Relaxed point defects in MnTa3O6 (C2/m)

Each is one defect in a periodic cell, named by the atoms that it adds and removes. Nearby atoms may have rearranged, and its site needn't be the most stable one. Unless it was free, the lattice is the bulk crystal's, which may come from another functional.

One O vacancy (Mn8O47Ta24, net moment 0.1 μB), relaxed in r2SCAN:
79
Lattice="-9.6236 0 -0.021 0.8692 0 9.6042 0 10.1018 0" pbc="T T T"
O -4.77 6.665 0.027
O -2.397 3.821 0.225
O -7.07 1.316 0.364
O -7.014 8.695 0.448
O -2.173 6.466 0.474
Ta -5.679 0.006 0.965
Ta -3.705 2.288 0.995
Ta -0.797 4.921 1.014
Ta -8.425 7.267 1.042
Ta -8.55 2.852 1.121
Ta -3.571 7.908 1.124
Mn -0.892 0.079 1.309
Mn -5.773 5.075 1.251
O -5.051 1.435 2.243
O -2.288 1.578 2.293
O -0.151 6.44 2.273
O -5.004 8.737 2.288
O -7.034 3.529 2.39
O -4.35 3.818 2.376
O -6.957 6.534 2.39
O -2.173 8.69 2.405
O -9.201 1.48 2.541
O -9.007 8.792 2.451
O -4.089 6.468 2.577
O -1.845 4.452 2.705
Mn -8.33 4.984 3.306
Ta -1.072 2.85 3.399
Mn -3.181 0.083 3.737
Ta -5.543 2.858 3.7
Ta -5.526 7.256 3.734
Ta -0.715 7.904 3.746
Ta -8.329 0.057 3.799
Ta -3.433 4.923 3.904
O -7.008 1.444 4.291
O -6.979 8.726 4.299
O -2.118 6.436 4.441
O 0.341 3.515 4.713
O -4.474 1.555 4.821
O -9.178 6.639 4.767
O -4.39 8.521 4.832
O -1.777 1.483 4.978
O -6.647 3.68 5.178
O -1.864 8.793 5.188
O -6.581 6.511 5.266
Ta -0.452 0.056 5.712
Ta -8.038 2.271 5.818
Ta -3.137 2.851 5.751
Mn -0.947 4.976 5.78
Ta -8.044 7.925 5.812
Ta -5.347 5.048 5.863
Ta -3.204 7.262 5.895
Mn -5.322 0.013 6.066
O 0.181 1.411 7.03
O -4.604 3.583 6.996
O -6.627 1.491 7.126
O -4.571 6.42 7.124
O 0.201 8.772 7.074
O -1.742 3.52 7.15
O -1.737 6.542 7.233
O -6.542 8.657 7.201
O -3.806 1.274 7.285
O -8.563 3.675 7.271
O -8.476 6.518 7.328
O -3.706 8.718 7.339
Mn -7.818 0.004 8.29
Ta -5.167 2.196 8.485
Ta -0.311 2.859 8.528
Ta -7.777 5.051 8.507
Mn -2.778 5.076 8.512
Ta -5.118 7.892 8.525
Ta -0.276 7.257 8.55
Ta -3.055 0.006 8.659
O -1.726 1.442 9.135
O -6.58 3.593 9.15
O -6.455 6.42 9.174
O -1.683 8.73 9.185
O -8.727 1.557 9.473
O -4.037 3.495 9.51
O -8.721 8.532 9.571
